Relaxed structures from a DFT study of SiI4 adsorbed on Si-terminated NiSi2(111)

They can include metastable forms and reference structures, such as a clean host or a free molecule. Learned potentials proposed many of the starting structures, and made any amorphous part.

A slab (I4Ni36Si73), relaxed in rev-vdW-DF2 with the first 54 atoms held:
113
Lattice="11.5344 0 0 -5.7672 9.9891 0 0 0 30" pbc="T T F"
Si 0 2.22 6
Si 3.845 2.22 6
Si 7.69 2.22 6
Si -1.922 5.55 6
Si 1.922 5.55 6
Si 5.767 5.55 6
Si -3.845 8.879 6
Si 0 8.879 6
Si 3.845 8.879 6
Ni 1.922 1.11 6.785
Ni 5.767 1.11 6.785
Ni 9.612 1.11 6.785
Ni 0 4.44 6.785
Ni 3.845 4.44 6.785
Ni 7.69 4.44 6.785
Ni -1.922 7.769 6.785
Ni 1.922 7.769 6.785
Ni 5.767 7.769 6.785
Si 0 0 7.57
Si 3.845 0 7.57
Si 7.69 0 7.57
Si -1.922 3.33 7.57
Si 1.922 3.33 7.57
Si 5.767 3.33 7.57
Si -3.845 6.659 7.57
Si 0 6.659 7.57
Si 3.845 6.659 7.57
Si 1.922 1.11 9.139
Si 5.767 1.11 9.139
Si 9.612 1.11 9.139
Si 0 4.44 9.139
Si 3.845 4.44 9.139
Si 7.69 4.44 9.139
Si -1.922 7.769 9.139
Si 1.922 7.769 9.139
Si 5.767 7.769 9.139
Ni 0 0 9.924
Ni 3.845 0 9.924
Ni 7.69 0 9.924
Ni -1.922 3.33 9.924
Ni 1.922 3.33 9.924
Ni 5.767 3.33 9.924
Ni -3.845 6.659 9.924
Ni 0 6.659 9.924
Ni 3.845 6.659 9.924
Si 0 2.22 10.709
Si 3.845 2.22 10.709
Si 7.69 2.22 10.709
Si -1.922 5.55 10.709
Si 1.922 5.55 10.709
Si 5.767 5.55 10.709
Si -3.845 8.879 10.709
Si 0 8.879 10.709
Si 3.845 8.879 10.709
Si -1.889 3.311 12.271
Si 1.956 3.31 12.274
Si 5.801 3.31 12.274
Si -3.811 6.64 12.272
Si 0.033 6.64 12.272
Si 3.879 6.64 12.274
Si -5.733 9.969 12.271
Si -1.889 9.969 12.272
Si 1.956 9.969 12.271
Ni 0.034 2.198 13.06
Ni 3.881 2.197 13.062
Ni 7.728 2.198 13.06
Ni -1.886 5.53 13.065
Ni 1.957 5.529 13.062
Ni 5.805 5.529 13.062
Ni -3.807 8.857 13.065
Ni 0.035 8.857 13.065
Ni 3.881 8.86 13.06
Si 3.883 4.418 13.848
Si 1.96 1.088 13.851
Si 5.807 1.088 13.851
Si 9.651 1.088 13.855
Si 0.039 4.416 13.852
Si 7.729 4.416 13.851
Si -1.884 7.747 13.858
Si 1.962 7.748 13.852
Si 5.805 7.748 13.851
Si 0.052 2.187 15.441
Si 3.9 2.185 15.446
Si 7.748 2.186 15.441
Si -1.867 5.52 15.449
Si 1.974 5.519 15.447
Si 5.825 5.519 15.446
Si -3.789 8.847 15.449
Si 0.053 8.847 15.449
Si 3.899 8.851 15.441
Ni 3.9 4.408 16.148
Ni 1.974 1.078 16.152
Ni 5.826 1.078 16.151
Ni 9.668 1.078 16.161
Ni 0.053 4.406 16.152
Ni 7.747 4.405 16.152
Ni -1.868 7.738 16.163
Ni 1.978 7.74 16.152
Ni 5.821 7.74 16.152
Si -1.868 3.299 16.89
Si 1.975 3.298 16.887
Si 5.823 3.297 16.886
Si -3.792 6.627 16.897
Si 0.055 6.628 16.898
Si 3.899 6.63 16.887
Si -5.712 9.958 16.889
Si -1.868 9.96 16.897
Si 1.977 9.958 16.89
I 3.896 2.09 20.015
I 1.892 5.576 20.021
I 5.913 5.569 20.021
Si 3.901 4.41 20.869
I 3.9 4.408 23.323

A slab (I4Ni36Si73), relaxed in rev-vdW-DF2 with the first 54 atoms held:
113
Lattice="11.5344 0 0 -5.7672 9.9891 0 0 0 30" pbc="T T F"
Si 0 2.22 6
Si 3.845 2.22 6
Si 7.69 2.22 6
Si -1.922 5.55 6
Si 1.922 5.55 6
Si 5.767 5.55 6
Si -3.845 8.879 6
Si 0 8.879 6
Si 3.845 8.879 6
Ni 1.922 1.11 6.785
Ni 5.767 1.11 6.785
Ni 9.612 1.11 6.785
Ni 0 4.44 6.785
Ni 3.845 4.44 6.785
Ni 7.69 4.44 6.785
Ni -1.922 7.769 6.785
Ni 1.922 7.769 6.785
Ni 5.767 7.769 6.785
Si 0 0 7.57
Si 3.845 0 7.57
Si 7.69 0 7.57
Si -1.922 3.33 7.57
Si 1.922 3.33 7.57
Si 5.767 3.33 7.57
Si -3.845 6.659 7.57
Si 0 6.659 7.57
Si 3.845 6.659 7.57
Si 1.922 1.11 9.139
Si 5.767 1.11 9.139
Si 9.612 1.11 9.139
Si 0 4.44 9.139
Si 3.845 4.44 9.139
Si 7.69 4.44 9.139
Si -1.922 7.769 9.139
Si 1.922 7.769 9.139
Si 5.767 7.769 9.139
Ni 0 0 9.924
Ni 3.845 0 9.924
Ni 7.69 0 9.924
Ni -1.922 3.33 9.924
Ni 1.922 3.33 9.924
Ni 5.767 3.33 9.924
Ni -3.845 6.659 9.924
Ni 0 6.659 9.924
Ni 3.845 6.659 9.924
Si 0 2.22 10.709
Si 3.845 2.22 10.709
Si 7.69 2.22 10.709
Si -1.922 5.55 10.709
Si 1.922 5.55 10.709
Si 5.767 5.55 10.709
Si -3.845 8.879 10.709
Si 0 8.879 10.709
Si 3.845 8.879 10.709
Si -1.89 3.311 12.272
Si 1.955 3.311 12.274
Si 5.801 3.311 12.272
Si -3.812 6.64 12.272
Si 0.033 6.64 12.271
Si 3.878 6.64 12.271
Si -5.735 9.97 12.274
Si -1.889 9.97 12.274
Si 1.956 9.971 12.271
Ni 0.034 2.2 13.062
Ni 3.882 2.2 13.062
Ni 7.725 2.201 13.066
Ni -1.888 5.528 13.066
Ni 1.958 5.531 13.059
Ni 5.804 5.528 13.066
Ni -3.809 8.857 13.061
Ni 0.038 8.857 13.059
Ni 3.878 8.857 13.059
Si 1.96 1.088 13.847
Si 5.805 1.087 13.851
Si 9.65 1.087 13.852
Si 0.039 4.419 13.852
Si 3.881 4.419 13.852
Si 7.728 4.418 13.859
Si -1.883 7.748 13.851
Si 1.96 7.747 13.855
Si 5.804 7.748 13.852
Si 0.052 2.19 15.447
Si 3.903 2.19 15.446
Si 7.745 2.191 15.45
Si -1.869 5.516 15.45
Si 1.977 5.521 15.441
Si 5.823 5.517 15.45
Si -3.789 8.844 15.446
Si 0.059 8.845 15.44
Si 3.897 8.847 15.441
Ni 1.978 1.078 16.147
Ni 5.825 1.075 16.151
Ni 9.665 1.076 16.152
Ni 0.056 4.41 16.152
Ni 3.898 4.41 16.152
Ni 7.744 4.409 16.165
Ni -1.863 7.737 16.151
Ni 1.978 7.737 16.161
Ni 5.819 7.738 16.152
Si -1.867 3.298 16.898
Si 1.976 3.299 16.888
Si 5.819 3.296 16.898
Si -3.79 6.631 16.899
Si 0.054 6.628 16.89
Si 3.9 6.628 16.89
Si -5.714 9.958 16.887
Si -1.866 9.957 16.886
Si 1.977 9.958 16.89
I -0.026 2.237 20.025
I 3.992 2.238 20.007
I -3.783 8.746 20.004
Si 1.987 1.075 20.868
I 1.994 1.07 23.321

A slab (I4Ni36Si73), relaxed in rev-vdW-DF2 with the first 54 atoms held:
113
Lattice="11.5344 0 0 -5.7672 9.9891 0 0 0 30" pbc="T T F"
Si 0 2.22 6
Si 3.845 2.22 6
Si 7.69 2.22 6
Si -1.922 5.55 6
Si 1.922 5.55 6
Si 5.767 5.55 6
Si -3.845 8.879 6
Si 0 8.879 6
Si 3.845 8.879 6
Ni 1.922 1.11 6.785
Ni 5.767 1.11 6.785
Ni 9.612 1.11 6.785
Ni 0 4.44 6.785
Ni 3.845 4.44 6.785
Ni 7.69 4.44 6.785
Ni -1.922 7.769 6.785
Ni 1.922 7.769 6.785
Ni 5.767 7.769 6.785
Si 0 0 7.57
Si 3.845 0 7.57
Si 7.69 0 7.57
Si -1.922 3.33 7.57
Si 1.922 3.33 7.57
Si 5.767 3.33 7.57
Si -3.845 6.659 7.57
Si 0 6.659 7.57
Si 3.845 6.659 7.57
Si 1.922 1.11 9.139
Si 5.767 1.11 9.139
Si 9.612 1.11 9.139
Si 0 4.44 9.139
Si 3.845 4.44 9.139
Si 7.69 4.44 9.139
Si -1.922 7.769 9.139
Si 1.922 7.769 9.139
Si 5.767 7.769 9.139
Ni 0 0 9.924
Ni 3.845 0 9.924
Ni 7.69 0 9.924
Ni -1.922 3.33 9.924
Ni 1.922 3.33 9.924
Ni 5.767 3.33 9.924
Ni -3.845 6.659 9.924
Ni 0 6.659 9.924
Ni 3.845 6.659 9.924
Si 0 2.22 10.709
Si 3.845 2.22 10.709
Si 7.69 2.22 10.709
Si -1.922 5.55 10.709
Si 1.922 5.55 10.709
Si 5.767 5.55 10.709
Si -3.845 8.879 10.709
Si 0 8.879 10.709
Si 3.845 8.879 10.709
Si -1.888 3.31 12.274
Si 1.956 3.311 12.271
Si 5.801 3.31 12.274
Si -3.811 6.64 12.274
Si 0.034 6.64 12.272
Si 3.878 6.64 12.272
Si -5.734 9.969 12.271
Si -1.888 9.969 12.271
Si 1.956 9.969 12.272
Ni 0.038 2.198 13.06
Ni 3.879 2.198 13.06
Ni 7.726 2.197 13.062
Ni -1.885 5.529 13.062
Ni 1.959 5.53 13.065
Ni 5.802 5.529 13.062
Ni -3.808 8.86 13.06
Ni 0.038 8.857 13.066
Ni 3.88 8.858 13.065
Si 7.728 4.418 13.848
Si 1.961 1.088 13.855
Si 5.805 1.088 13.851
Si 9.652 1.088 13.851
Si 0.039 4.416 13.851
Si 3.883 4.416 13.852
Si -1.885 7.748 13.851
Si 1.961 7.747 13.858
Si 5.807 7.748 13.852
Si 0.059 2.186 15.441
Si 3.897 2.187 15.441
Si 7.745 2.185 15.447
Si -1.864 5.519 15.446
Si 1.977 5.52 15.449
Si 5.819 5.519 15.447
Si 0.056 8.847 15.449
Si 3.898 8.847 15.449
Si -3.791 8.851 15.441
Ni 7.745 4.408 16.148
Ni 1.978 1.078 16.161
Ni 5.819 1.078 16.152
Ni 9.67 1.078 16.152
Ni 0.057 4.405 16.152
Ni 3.898 4.406 16.152
Ni -1.869 7.74 16.152
Ni 1.977 7.738 16.163
Ni 5.823 7.74 16.152
Si -1.866 3.297 16.886
Si 1.977 3.299 16.89
Si 5.82 3.298 16.887
Si -3.791 6.63 16.887
Si 0.053 6.627 16.897
Si 3.9 6.628 16.897
Si -5.713 9.958 16.89
Si -1.868 9.958 16.889
Si 1.977 9.96 16.897
I 7.738 2.085 20.02
I -1.776 5.561 20.019
I 5.738 5.573 20.023
Si 7.746 4.406 20.87
I 7.746 4.406 23.324

A slab (I4Ni36Si73), relaxed in rev-vdW-DF2 with the first 54 atoms held:
113
Lattice="11.5344 0 0 -5.7672 9.9891 0 0 0 30" pbc="T T F"
Si 0 2.22 6
Si 3.845 2.22 6
Si 7.69 2.22 6
Si -1.922 5.55 6
Si 1.922 5.55 6
Si 5.767 5.55 6
Si -3.845 8.879 6
Si 0 8.879 6
Si 3.845 8.879 6
Ni 1.922 1.11 6.785
Ni 5.767 1.11 6.785
Ni 9.612 1.11 6.785
Ni 0 4.44 6.785
Ni 3.845 4.44 6.785
Ni 7.69 4.44 6.785
Ni -1.922 7.769 6.785
Ni 1.922 7.769 6.785
Ni 5.767 7.769 6.785
Si 0 0 7.57
Si 3.845 0 7.57
Si 7.69 0 7.57
Si -1.922 3.33 7.57
Si 1.922 3.33 7.57
Si 5.767 3.33 7.57
Si -3.845 6.659 7.57
Si 0 6.659 7.57
Si 3.845 6.659 7.57
Si 1.922 1.11 9.139
Si 5.767 1.11 9.139
Si 9.612 1.11 9.139
Si 0 4.44 9.139
Si 3.845 4.44 9.139
Si 7.69 4.44 9.139
Si -1.922 7.769 9.139
Si 1.922 7.769 9.139
Si 5.767 7.769 9.139
Ni 0 0 9.924
Ni 3.845 0 9.924
Ni 7.69 0 9.924
Ni -1.922 3.33 9.924
Ni 1.922 3.33 9.924
Ni 5.767 3.33 9.924
Ni -3.845 6.659 9.924
Ni 0 6.659 9.924
Ni 3.845 6.659 9.924
Si 0 2.22 10.709
Si 3.845 2.22 10.709
Si 7.69 2.22 10.709
Si -1.922 5.55 10.709
Si 1.922 5.55 10.709
Si 5.767 5.55 10.709
Si -3.845 8.879 10.709
Si 0 8.879 10.709
Si 3.845 8.879 10.709
Si -1.889 3.312 12.272
Si 1.956 3.312 12.272
Si 5.801 3.31 12.268
Si -3.81 6.639 12.272
Si 0.034 6.64 12.273
Si 3.877 6.639 12.272
Si -5.734 9.97 12.274
Si -1.888 9.969 12.272
Si 1.955 9.969 12.272
Ni 0.036 2.2 13.062
Ni 3.883 2.2 13.061
Ni 7.724 2.2 13.061
Ni -1.886 5.529 13.067
Ni 1.959 5.529 13.067
Ni 5.804 5.526 13.061
Ni -3.807 8.857 13.062
Ni 0.036 8.858 13.067
Ni 3.88 8.858 13.062
Si 1.962 1.088 13.845
Si 9.649 1.089 13.845
Si 5.806 7.746 13.845
Si 5.806 1.088 13.854
Si 0.039 4.417 13.856
Si 3.884 4.417 13.854
Si 7.728 4.417 13.854
Si -1.884 7.747 13.856
Si 1.961 7.747 13.856
Si 0.055 2.188 15.445
Si 3.903 2.19 15.439
Si 7.74 2.191 15.44
Si -1.865 5.519 15.449
Si 1.975 5.519 15.449
Si 5.822 5.514 15.439
Si -3.789 8.847 15.444
Si 0.055 8.845 15.449
Si 3.9 8.848 15.445
Ni 1.981 1.08 16.143
Ni 9.663 1.081 16.143
Ni 5.822 7.734 16.143
Ni 5.822 1.079 16.161
Ni 0.055 4.407 16.164
Ni 3.9 4.408 16.162
Ni 7.744 4.408 16.161
Ni -1.867 7.738 16.164
Ni 1.978 7.738 16.164
Si -1.871 3.293 16.885
Si 1.98 3.293 16.885
Si 5.821 3.299 16.889
Si -3.796 6.629 16.885
Si 0.054 6.628 16.898
Si 3.905 6.628 16.885
Si -5.713 9.958 16.889
Si -1.871 9.962 16.885
Si 1.98 9.963 16.885
I 0.051 2.286 20.061
I -3.708 8.806 20.061
I 3.818 8.802 20.063
Si -5.713 9.961 20.921
I -5.71 9.961 23.375

A slab (I4Ni36Si73), relaxed in rev-vdW-DF2 with the first 54 atoms held:
113
Lattice="11.5344 0 0 -5.7672 9.9891 0 0 0 30" pbc="T T F"
Si 0 2.22 6
Si 3.845 2.22 6
Si 7.69 2.22 6
Si -1.922 5.55 6
Si 1.922 5.55 6
Si 5.767 5.55 6
Si -3.845 8.879 6
Si 0 8.879 6
Si 3.845 8.879 6
Ni 1.922 1.11 6.785
Ni 5.767 1.11 6.785
Ni 9.612 1.11 6.785
Ni 0 4.44 6.785
Ni 3.845 4.44 6.785
Ni 7.69 4.44 6.785
Ni -1.922 7.769 6.785
Ni 1.922 7.769 6.785
Ni 5.767 7.769 6.785
Si 0 0 7.57
Si 3.845 0 7.57
Si 7.69 0 7.57
Si -1.922 3.33 7.57
Si 1.922 3.33 7.57
Si 5.767 3.33 7.57
Si -3.845 6.659 7.57
Si 0 6.659 7.57
Si 3.845 6.659 7.57
Si 1.922 1.11 9.139
Si 5.767 1.11 9.139
Si 9.612 1.11 9.139
Si 0 4.44 9.139
Si 3.845 4.44 9.139
Si 7.69 4.44 9.139
Si -1.922 7.769 9.139
Si 1.922 7.769 9.139
Si 5.767 7.769 9.139
Ni 0 0 9.924
Ni 3.845 0 9.924
Ni 7.69 0 9.924
Ni -1.922 3.33 9.924
Ni 1.922 3.33 9.924
Ni 5.767 3.33 9.924
Ni -3.845 6.659 9.924
Ni 0 6.659 9.924
Ni 3.845 6.659 9.924
Si 0 2.22 10.709
Si 3.845 2.22 10.709
Si 7.69 2.22 10.709
Si -1.922 5.55 10.709
Si 1.922 5.55 10.709
Si 5.767 5.55 10.709
Si -3.845 8.879 10.709
Si 0 8.879 10.709
Si 3.845 8.879 10.709
Si -1.88 3.317 12.274
Si 1.956 3.311 12.278
Si 5.794 3.311 12.275
Si -3.811 6.641 12.278
Si 0.033 6.641 12.277
Si 3.877 6.64 12.278
Si -5.733 9.97 12.279
Si -1.893 9.967 12.278
Si 1.952 9.963 12.275
Ni 7.729 2.201 13.029
Ni -3.811 8.857 13.037
Ni 0.04 2.201 13.066
Ni 3.876 2.196 13.07
Ni -1.883 5.534 13.069
Ni 1.958 5.529 13.059
Ni 5.8 5.527 13.063
Ni 0.03 8.855 13.073
Ni 3.877 8.857 13.063
Si 5.81 1.091 13.824
Si 9.649 1.091 13.831
Si 7.729 4.416 13.829
Si 1.959 1.075 13.881
Si 0.041 4.421 13.864
Si 3.877 4.418 13.861
Si 1.956 7.743 13.862
Si -1.897 7.753 13.89
Si 5.81 7.751 13.861
Si 7.751 2.19 15.403
Si 1.979 5.517 15.448
Si 0.061 2.195 15.463
Si 3.892 2.184 15.469
Si -1.858 5.522 15.463
Si 5.816 5.515 15.457
Si -3.797 8.844 15.453
Si 0.048 8.841 15.47
Si 3.892 8.843 15.457
Ni 5.838 1.085 16.101
Ni 9.664 1.085 16.118
Ni 7.752 4.4 16.113
Ni 1.971 1.064 16.188
Ni 0.066 4.415 16.177
Ni 3.892 4.407 16.172
Ni -1.884 7.741 16.203
Ni 1.972 7.728 16.174
Ni 5.818 7.737 16.155
Si -1.879 3.292 16.882
Si 1.975 3.281 16.913
Si 5.837 3.295 16.876
Si -3.81 6.605 16.945
Si 0.039 6.636 16.914
Si 3.906 6.633 16.902
Si -5.737 9.954 16.942
Si 1.981 9.973 16.878
Si -1.847 9.975 16.96
I 4.556 0.456 19.469
I 7.448 5.984 19.544
I 10.988 0.091 19.563
Si -3.761 8.825 19.845
I -3.689 8.85 22.365
